Relaxed crystal structures

Tb2Cu2In (P4/mbm), relaxed in r2SCAN:
{"group": "P4/mbm", "cell": {"a": 7.536, "c": 3.712}, "sites": [["Tb", "4g", 0.1734, 0.6734, 0], ["Cu", "4h", 0.3809, 0.8809, 0.5], ["In", "2b", 0, 0, 0.5]]}

TbCu2In (Fm-3m), relaxed in r2SCAN:
{"group": "Fm-3m", "cell": {"a": 6.597}, "sites": [["Tb", "4a", 0, 0, 0], ["In", "4b", 0.5, 0.5, 0.5], ["Cu", "8c", 0.25, 0.25, 0.25]]}
